Relaxed crystal structures

LiBeBN2 (P3m1), relaxed in r2SCAN:
{"group": "P3m1", "cell": {"a": 2.755, "c": 5.08}, "sites": [["Li", "1a", 0, 0, 0], ["Be", "1b", "1/3", "2/3", 0.3331], ["B", "1c", "2/3", "1/3", 0.6068], ["N", "1b", "1/3", "2/3", 0.7009], ["N", "1c", "2/3", "1/3", 0.2921]]}

LiBC3 (Pmm2), relaxed in r2SCAN:
{"group": "Pmm2", "cell": {"a": 2.595, "b": 3.716, "c": 4.472}, "sites": [["B", "1a", 0, 0, 0], ["C", "1c", 0.5, 0, 0.1693], ["C", "1c", 0.5, 0, 0.4871], ["C", "1a", 0, 0, 0.6516], ["Li", "1d", 0.5, 0.5, 0.8241]]}

LiBC3 (Cm), relaxed in r2SCAN:
{"group": "Cm", "cell": {"a": 8.781, "b": 2.588, "c": 4.486, "beta": 122.45}, "sites": [["B", "2a", 0, 0, 0], ["C", "2a", 0.5021, 0, 0.1752], ["C", "2a", 0.5083, 0, 0.5013], ["C", "2a", 0.0083, 0, 0.6644], ["Li", "2a", 0.7549, 0, 0.0912]]}

LiBe2BC2 (I4/mmm), relaxed in r2SCAN:
{"group": "I4/mmm", "cell": {"a": 3.265, "c": 9.402}, "sites": [["Be", "4d", 0, 0.5, 0.25], ["B", "2a", 0, 0, 0], ["C", "4e", 0, 0, 0.1508], ["Li", "2b", 0, 0, 0.5]]}
